Relaxed crystal structures

InGaTe2 (R3m), relaxed in r2SCAN+rVV10:
{"group": "R3m", "cell": {"a": 4.189, "c": 26.203}, "sites": [["Ga", "3a", 0, 0, 0], ["In", "3a", 0, 0, 0.0995], ["Te", "3a", 0, 0, 0.8214], ["Te", "3a", 0, 0, 0.6201]]}

In4AlAs5 (R3m), relaxed in r2SCAN+rVV10:
{"group": "R3m", "cell": {"a": 4.242, "c": 52.015}, "sites": [["Al", "3a", 0, 0, 0], ["In", "3a", 0, 0, 0.2008], ["In", "3a", 0, 0, 0.3979], ["In", "3a", 0, 0, 0.6023], ["In", "3a", 0, 0, 0.7993], ["As", "3a", 0, 0, 0.047], ["As", "3a", 0, 0, 0.2513], ["As", "3a", 0, 0, 0.4484], ["As", "3a", 0, 0, 0.6532], ["As", "3a", 0, 0, 0.8499]]}

In4GaAs5 (R3m), relaxed in r2SCAN+rVV10:
{"group": "R3m", "cell": {"a": 4.24, "c": 52.065}, "sites": [["Ga", "3a", 0, 0, 0], ["In", "3a", 0, 0, 0.2006], ["In", "3a", 0, 0, 0.3978], ["In", "3a", 0, 0, 0.6021], ["In", "3a", 0, 0, 0.7992], ["As", "3a", 0, 0, 0.047], ["As", "3a", 0, 0, 0.2511], ["As", "3a", 0, 0, 0.4483], ["As", "3a", 0, 0, 0.6528], ["As", "3a", 0, 0, 0.8497]]}

In4GaAs5 (R3m), relaxed in HSEsol:
{"group": "R3m", "cell": {"a": 4.218, "c": 51.717}, "sites": [["Ga", "3a", 0, 0, 0], ["In", "3a", 0, 0, 0.2006], ["In", "3a", 0, 0, 0.3979], ["In", "3a", 0, 0, 0.602], ["In", "3a", 0, 0, 0.7992], ["As", "3a", 0, 0, 0.0471], ["As", "3a", 0, 0, 0.2511], ["As", "3a", 0, 0, 0.4484], ["As", "3a", 0, 0, 0.6527], ["As", "3a", 0, 0, 0.8497]]}

In3Ga2As5 (R3m), relaxed in r2SCAN+rVV10:
{"group": "R3m", "cell": {"a": 4.179, "c": 51.38}, "sites": [["Ga", "3a", 0, 0, 0], ["Ga", "3a", 0, 0, 0.7985], ["In", "3a", 0, 0, 0.1979], ["In", "3a", 0, 0, 0.3994], ["In", "3a", 0, 0, 0.6009], ["As", "3a", 0, 0, 0.0475], ["As", "3a", 0, 0, 0.2489], ["As", "3a", 0, 0, 0.4507], ["As", "3a", 0, 0, 0.6522], ["As", "3a", 0, 0, 0.8461]]}

InGaAs2 (R3m), relaxed in r2SCAN+rVV10:
{"group": "R3m", "cell": {"a": 4.148, "c": 20.397}, "sites": [["Ga", "3a", 0, 0, 0], ["In", "3a", 0, 0, 0.5006], ["As", "3a", 0, 0, 0.1196], ["As", "3a", 0, 0, 0.6296]]}

In4GaAs5 (I-4), relaxed in r2SCAN+rVV10:
{"group": "I-4", "cell": {"a": 9.478, "c": 6.001}, "sites": [["Ga", "2a", 0, 0, 0], ["In", "8g", 0.204, 0.3992, 0.0006], ["As", "2c", 0, 0.5, 0.25], ["As", "8g", 0.1913, 0.906, 0.2343]]}

In4GaAs5 (I-4m2), relaxed in r2SCAN+rVV10:
{"group": "I-4m2", "cell": {"a": 4.234, "c": 30.08}, "sites": [["Ga", "2a", 0, 0, 0], ["In", "4e", 0, 0, 0.1986], ["In", "4e", 0, 0, 0.4042], ["As", "4f", 0, 0.5, 0.0441], ["As", "4f", 0, 0.5, 0.8528], ["As", "2c", 0, 0.5, 0.25]]}

In9AlSb2As8 (P-4), relaxed in r2SCAN+rVV10:
{"group": "P-4", "cell": {"a": 9.675, "c": 6.123}, "sites": [["Al", "1a", 0, 0, 0], ["In", "1d", 0.5, 0.5, 0.5], ["In", "4h", 0.2056, 0.3935, 0.9853], ["In", "4h", 0.7141, 0.8966, 0.4838], ["Sb", "2g", 0, 0.5, 0.2578], ["As", "4h", 0.1854, 0.9052, 0.2354], ["As", "4h", 0.6979, 0.4002, 0.7499]]}
